Relaxed structures from a DFT study of Mg on Ti's site in TiO2 (I41/amd)

They can include metastable forms, forms that only their symmetry keeps from distorting, and reference structures, such as a clean host or a free molecule. Many lattices were held, and may come from another functional. Learned potentials proposed many of the starting structures, and made any amorphous part.

A supercell with the defect (1 Mg, 108 O and 53 Ti atoms), relaxed in r2SCAN:
162
Lattice="-3.7775 7.5551 9.5809 -7.5551 3.7775 -9.5809 -13.2214 -1.8888 4.7904" pbc="T T T"
O -15.119 2.839 -6.388
O -11.35 2.841 -6.369
O -7.558 2.838 -6.293
Ti -13.208 2.831 -5.994
Ti -9.404 2.822 -6.017
Ti -5.715 2.827 -6.012
O -13.239 4.727 -5.575
O -9.452 4.72 -5.579
O -17.01 2.835 -3.993
O -13.221 2.837 -3.984
O -9.455 2.835 -3.967
O -5.666 2.834 -3.974
O -9.461 6.607 -4.008
Ti -16.999 4.713 -3.585
Ti -13.226 4.729 -3.607
Ti -9.442 4.713 -3.607
O -15.096 4.729 -3.173
O -11.336 4.694 -3.192
O -7.571 4.726 -3.176
O -9.439 8.536 -1.667
O -13.232 8.556 -1.667
O -13.22 0.918 -1.61
O -9.442 0.911 -1.604
O -16.988 0.958 -1.584
O -5.665 0.952 -1.591
O -1.888 0.983 -1.612
O -20.772 4.714 -1.606
O -16.984 4.716 -1.596
O -5.679 4.728 -1.601
O -13.185 4.785 -1.584
O -9.48 4.781 -1.586
Ti -11.34 8.784 -1.418
Ti -11.347 0.811 -1.259
Ti -7.555 0.935 -1.197
Ti -3.773 0.94 -1.193
Ti -15.133 0.951 -1.211
Ti -11.333 4.473 -1.239
Ti -18.881 4.714 -1.194
Ti -15.102 4.736 -1.191
Ti -7.565 4.732 -1.197
O -11.328 2.742 -0.859
O -18.878 2.834 -0.787
O -15.067 2.845 -0.796
O -7.585 2.836 -0.8
O -3.78 2.839 -0.791
O -18.873 6.608 -0.79
O -15.083 6.62 -0.786
O -7.577 6.615 -0.791
O -11.333 10.459 -0.814
O -11.355 6.993 -0.509
O -11.319 8.118 0.502
O -11.33 4.655 0.704
O -11.333 0.912 0.773
O -7.552 0.942 0.788
O -3.761 0.948 0.797
O -15.126 0.953 0.791
O -18.888 4.718 0.791
O -15.131 4.728 0.789
O -7.546 4.719 0.787
O -15.112 8.49 0.788
Ti -11.329 2.724 1.241
Ti -18.89 2.819 1.19
Ti -15.118 2.833 1.186
Ti -7.553 2.826 1.183
Ti -3.774 2.833 1.188
Ti -22.609 6.586 1.162
Ti -18.869 6.599 1.186
Ti -15.112 6.614 1.202
Ti -7.554 6.608 1.195
Ti -15.063 10.386 1.225
Mg -11.337 10.526 1.217
Ti -11.329 6.374 1.401
O -17.008 2.835 1.602
O -13.221 2.847 1.585
O -9.444 2.822 1.593
O -5.667 2.829 1.596
O -20.759 6.592 1.584
O -16.997 6.604 1.61
O -13.253 10.329 1.637
O -13.227 6.545 1.658
O -9.442 6.531 1.655
O -11.333 -0.919 3.175
O -7.557 2.826 3.176
O -3.782 2.826 3.183
O -15.12 2.86 3.175
O -11.327 2.851 3.16
O -18.9 6.613 3.184
O -15.133 6.639 3.205
O -7.542 6.633 3.195
O -11.331 6.578 3.271
Ti -13.226 -0.853 3.611
Ti -9.433 -0.947 3.597
Ti -17.016 2.837 3.589
Ti -9.42 2.831 3.601
Ti -5.659 2.833 3.577
Ti -1.889 2.809 3.571
Ti -13.25 2.879 3.581
Ti -20.784 6.624 3.594
Ti -17.027 6.619 3.606
Ti -13.283 6.632 3.64
Ti -9.39 6.621 3.647
Ti -5.652 6.631 3.593
O -13.217 1.015 3.95
O -9.444 0.946 4.005
O -17.009 4.725 3.996
O -13.238 4.746 4
O -9.426 4.715 4.01
O -5.691 4.722 3.971
O -20.793 8.499 4.002
O -17.028 8.503 4.004
O -13.226 8.502 4.014
O -9.43 8.494 4.017
O -13.22 -0.812 5.534
O -17.013 2.837 5.575
O -9.44 2.827 5.578
O -5.65 2.839 5.572
O -13.215 2.868 5.559
O -20.788 6.598 5.574
O -17.012 6.608 5.58
O -13.228 6.615 5.602
O -9.429 6.607 5.605
O -5.7 6.619 5.564
Ti -5.722 4.721 5.94
Ti -13.212 0.966 5.991
Ti -17.007 4.72 5.978
Ti -13.216 4.725 5.996
Ti -9.459 4.712 5.99
Ti -20.839 8.494 6.012
Ti -17.036 8.508 5.989
Ti -13.209 8.521 5.999
Ti -9.432 8.519 6.003
O -3.78 4.793 6.289
O -15.116 0.987 6.397
O -11.317 0.986 6.406
O -18.894 4.725 6.389
O -15.114 4.721 6.39
O -11.33 4.726 6.399
O -7.572 4.703 6.38
O -22.643 8.44 6.426
O -18.892 8.497 6.398
O -15.114 8.464 6.384
O -11.327 8.495 6.4
O -7.554 8.497 6.404
O -16.998 4.702 7.972
O -13.216 4.711 7.976
O -9.439 4.717 7.981
Ti -15.108 4.679 8.361
Ti -11.328 4.724 8.393
Ti -7.554 4.736 8.386
O -15.091 2.817 8.764
O -18.87 6.618 8.784
O -15.112 6.566 8.778
O -11.323 6.605 8.792
O -7.548 6.613 8.795
O -15.08 4.709 10.358
O -11.33 4.718 10.372
Ti -18.877 6.621 10.777
Ti -15.106 6.564 10.806
Ti -11.316 6.605 10.79
O -17 6.603 11.162
O -13.218 6.602 11.188
O -9.45 6.606 11.2
